Relaxed structures from a DFT study of gaseous SiCl3(OCH2CF3); name: trichloro(2,2,2-trifluoroethoxy)silane

They can include metastable forms and fragments. An ion may have rearranged or come apart. Learned potentials proposed many of the starting structures.

The neutral form of SiCl3(OCH2CF3) (2 C, 3 Cl, 3 F, 2 H, 1 O and 1 Si atoms, singlet), relaxed in ωB97X-D3(BJ):
12
pbc="F F F"
Si 0.463 -1.991 -0.087
Cl -1.322 -2.82 0.392
Cl 1.948 -2.869 0.941
Cl 0.748 -2.215 -2.08
F 1.159 2.269 0.044
C -0.084 1.891 0.367
F -0.938 2.811 -0.12
F -0.184 1.903 1.702
C -0.434 0.533 -0.217
O 0.465 -0.419 0.3
H -0.356 0.606 -1.306
H -1.465 0.301 0.063

The cation of SiCl3(OCH2CF3) (2 C, 3 Cl, 3 F, 2 H, 1 O and 1 Si atoms, charge +1, doublet), relaxed in ωB97X-D3(BJ):
12
pbc="F F F"
Si 0.896 -1.795 0.174
Cl -0.823 -2.308 1.054
Cl 2.296 -1.209 1.454
Cl 1.503 -3.074 -1.209
F 0.597 2.384 0.097
C -0.454 1.699 0.408
F -1.568 2.338 0.237
F -0.366 1.111 1.562
C -0.555 0.337 -0.839
O 0.547 -0.345 -0.737
H -0.592 0.991 -1.715
H -1.48 -0.13 -0.486

The anion of SiCl3(OCH2CF3) (2 C, 3 Cl, 3 F, 2 H, 1 O and 1 Si atoms, charge -1, doublet), relaxed in ωB97X-D3(BJ):
12
pbc="F F F"
Si 0.623 -2.092 -0.161
Cl -1.277 -2.662 0.604
Cl 1.902 -2.609 1.576
Cl 0.007 -1.922 -2.358
F 1.124 2.327 0.212
C -0.096 1.782 0.375
F -0.992 2.681 -0.107
F -0.312 1.686 1.697
C -0.254 0.463 -0.355
O 0.677 -0.443 0.136
H -0.117 0.661 -1.423
H -1.285 0.126 -0.196

The neutral form of SiCl2(OCH2CF3) (2 C, 2 Cl, 3 F, 2 H, 1 O and 1 Si atoms, doublet), relaxed in ωB97X-D3(BJ):
11
pbc="F F F"
Si -1.539 -0.764 -1.102
Cl -2.761 -2.398 -1.034
Cl -0.303 -0.881 -2.74
F -0.028 1.874 -0.271
C 0.555 1.218 0.75
F 1.784 1.731 0.922
F -0.16 1.474 1.852
C 0.655 -0.271 0.459
O -0.617 -0.831 0.253
H 1.302 -0.397 -0.414
H 1.111 -0.755 1.324

The cation of SiCl2(OCH2CF3) (2 C, 2 Cl, 3 F, 2 H, 1 O and 1 Si atoms, charge +1, singlet), relaxed in ωB97X-D3(BJ):
11
pbc="F F F"
Si -0.386 0.501 1.614
Cl -2.041 1.163 2.464
Cl 0.857 -0.495 2.815
F 1.084 0.001 -2.623
C 0.243 0.147 -1.708
F 0.439 1.654 0.888
F -0.491 1.145 -1.816
C 0.12 -0.844 -0.607
O -0.809 -0.475 0.327
H 1.147 -1.014 -0.235
H -0.164 -1.782 -1.119

The anion of SiCl2(OCH2CF3) (2 C, 2 Cl, 3 F, 2 H, 1 O and 1 Si atoms, charge -1, singlet), relaxed in ωB97X-D3(BJ):
11
pbc="F F F"
Si -0.998 -2.153 0.815
Cl -1.455 -0.959 2.642
Cl 1.116 -2.588 1.371
F 0.82 0.512 -2.208
C 0.235 1.133 -1.167
F 0.998 2.221 -0.884
F -0.95 1.599 -1.607
C 0.111 0.253 0.059
O -0.689 -0.843 -0.232
H 1.125 -0.044 0.349
H -0.312 0.868 0.861
